Relaxed structures: Cmce BaSiN2(010) on Pnma GdScO3(001)

1 cell of BaSiN2(010) on 1 of GdScO3(001), with [100] along [100]; the film is strained by +4.4% and +2.5% in the plane and −2.7% along its normal. The learned potential PET-MAD placed the film on the substrate, for up to three pairs of terminations. DFT then relaxed up to 6 Å on each side of the interface, with the rest of the substrate held and the rest of the film rigid, and the same atoms of each slab alone.

The interface (16 Ba, 14 Gd, 32 N, 42 O, 14 Sc and 16 Si atoms), relaxed in r2SCAN+rVV10:
134
Lattice="5.7402 0 0 0 7.9097 0 0 0 53.76" pbc="T T F"
O 2.095 0.186 7.004
O 2.091 3.765 6.998
O 0.332 5.931 7.258
Gd 3.09 1.98 7.729
Sc 0.225 3.996 7.774
Gd 2.606 5.934 7.778
Sc 0.225 7.867 7.78
O 5.368 1.976 8.05
O 4.079 4.5 8.843
O 4.083 7.359 8.845
O 1.089 4.39 9.532
O 1.095 7.461 9.53
O 2.531 1.977 9.8
Gd 5.375 5.927 10.311
Sc 2.909 3.97 10.473
Sc 2.911 7.892 10.473
Gd 0.374 1.979 10.586
O 3.208 5.932 11.178
O 4.622 0.579 11.516
O 4.623 3.38 11.515
O 1.757 0.512 12.13
O 1.757 3.443 12.13
O 0.299 5.932 12.491
Gd 3.228 1.977 13.072
Sc 0 0 13.171
Sc 0 3.955 13.171
Gd 2.512 5.932 13.271
O 5.441 1.977 13.851
O 3.983 4.467 14.212
O 3.983 7.398 14.212
O 1.113 4.467 14.856
O 1.113 7.398 14.856
O 2.571 1.977 15.217
Gd 5.382 5.932 15.798
Sc 2.87 0 15.897
Sc 2.87 3.955 15.897
Gd 0.358 1.977 15.997
O 3.169 5.932 16.577
O 4.627 0.512 16.938
O 4.627 3.443 16.938
O 1.757 0.512 17.582
O 1.757 3.443 17.582
O 0.299 5.932 17.943
Gd 3.228 1.977 18.523
Sc 0 0 18.623
Sc 0 3.955 18.623
Gd 2.512 5.932 18.722
O 5.441 1.977 19.303
O 3.983 4.467 19.664
O 3.983 7.398 19.664
O 1.144 4.464 20.287
O 1.15 7.378 20.276
O 2.567 1.977 20.683
Gd 5.35 5.917 21.191
Sc 2.85 0.044 21.332
Sc 2.844 3.91 21.382
Gd 0.372 2.003 21.46
O 3.127 5.939 21.948
O 4.747 0.326 22.147
O 4.742 3.65 22.188
O 1.705 0.468 23.116
O 1.655 3.394 23.073
O 0.258 5.928 23.578
Sc 5.48 7.901 23.908
Sc 5.489 3.952 23.977
Gd 2.511 6.03 23.971
Gd 2.967 1.909 24.56
O 5.32 1.971 24.562
O 3.619 4.208 24.78
O 3.718 7.658 24.807
Ba 0.06 1.676 27.066
Ba 3.13 4.818 27.121
N 2.965 1.806 27.258
N 0.186 4.652 27.366
N 1.575 7.187 27.597
N 4.47 7.199 27.821
Si 3 0.156 27.984
Si 0.171 6.29 28.027
Si 2.981 2.358 29.017
Si 0.164 4.1 29.048
N 4.44 3.217 29.425
N 1.568 3.208 29.506
N 2.963 0.741 29.686
N 0.192 5.721 29.754
Ba 0.121 0.671 30.334
Ba 3.016 5.819 30.357
Ba 2.999 1.807 32.289
Ba 0.131 4.678 32.289
N 0.13 1.813 32.883
N 2.998 4.672 32.887
N 1.565 7.196 33.104
N 4.437 7.196 33.103
Si 0.131 0.157 33.558
Si 3.001 6.328 33.562
Si 0.13 2.373 34.578
Si 2.999 4.111 34.579
N 1.562 3.246 35.036
N 4.433 3.239 35.032
N 0.13 0.715 35.252
N 3.001 5.769 35.254
Ba 3.002 0.719 35.85
Ba 0.127 5.767 35.848
Ba 0.129 1.807 37.82
Ba 3.002 4.678 37.821
N 3 1.813 38.415
N 0.128 4.672 38.419
N 1.567 7.196 38.635
N 4.435 7.196 38.635
Si 3.001 0.157 39.089
Si 0.131 6.328 39.093
Si 3 2.373 40.109
Si 0.129 4.111 40.111
N 1.563 3.239 40.564
N 4.432 3.246 40.568
N 3 0.715 40.783
N 0.131 5.769 40.786
Ba 0.132 0.719 41.381
Ba 2.998 5.767 41.379
Ba 3 1.834 43.337
Ba 0.129 4.671 43.342
N 0.128 1.809 43.951
N 2.996 4.697 43.954
N 1.565 7.208 44.161
N 4.437 7.203 44.162
Si 0.13 0.156 44.623
Si 2.999 6.349 44.625
Si 0.128 2.346 45.668
Si 2.997 4.157 45.669
N 4.431 3.25 46.048
N 1.562 3.251 46.054
N 0.126 0.686 46.315
N 2.996 5.817 46.315
Ba 3 0.915 46.849
Ba 0.13 5.594 46.846

The strained slab of Cmce BaSiN2(010) alone (16 Ba, 32 N and 16 Si atoms), relaxed in r2SCAN+rVV10:
64
Lattice="5.7402 0 0 0 7.9097 0 0 0 33.6" pbc="T T F"
Ba 0.113 1.619 6.845
Ba 2.983 4.819 6.845
N 2.981 1.821 7.314
N 0.111 4.616 7.314
N 1.548 7.173 7.596
N 4.418 7.174 7.596
Si 2.982 0.165 7.968
Si 0.112 6.271 7.968
Si 2.981 2.356 9.009
Si 0.111 4.081 9.009
N 1.545 3.217 9.466
N 4.416 3.219 9.466
N 2.981 0.709 9.683
N 0.112 5.728 9.683
Ba 0.11 0.679 10.303
Ba 2.98 5.756 10.307
Ba 2.978 1.779 12.257
Ba 0.111 4.651 12.258
N 0.109 1.785 12.852
N 2.977 4.645 12.856
N 1.544 7.168 13.072
N 4.416 7.168 13.072
Si 0.11 0.129 13.526
Si 2.98 6.3 13.53
Si 0.109 2.345 14.546
Si 2.978 4.083 14.548
N 1.541 3.218 15.005
N 4.412 3.211 15.001
N 0.109 0.688 15.22
N 2.98 5.742 15.223
Ba 2.981 0.691 15.819
Ba 0.107 5.739 15.816
Ba 0.108 1.779 17.789
Ba 2.981 4.651 17.789
N 2.979 1.785 18.383
N 0.107 4.645 18.387
N 1.546 7.168 18.604
N 4.414 7.168 18.604
Si 2.98 0.129 19.058
Si 0.11 6.3 19.062
Si 2.979 2.345 20.078
Si 0.108 4.083 20.079
N 1.542 3.211 20.532
N 4.411 3.218 20.536
N 2.979 0.688 20.752
N 0.11 5.742 20.754
Ba 2.977 5.739 21.348
Ba 0.111 0.691 21.35
Ba 2.979 1.807 23.306
Ba 0.108 4.644 23.311
N 0.107 1.781 23.92
N 2.975 4.67 23.923
N 1.544 7.18 24.129
N 4.416 7.175 24.13
Si 0.109 0.128 24.591
Si 2.978 6.322 24.593
Si 0.107 2.318 25.637
Si 2.976 4.129 25.637
N 1.541 3.223 26.022
N 4.41 3.222 26.017
N 0.105 0.658 26.283
N 2.975 5.79 26.284
Ba 2.979 0.887 26.818
Ba 0.109 5.566 26.815
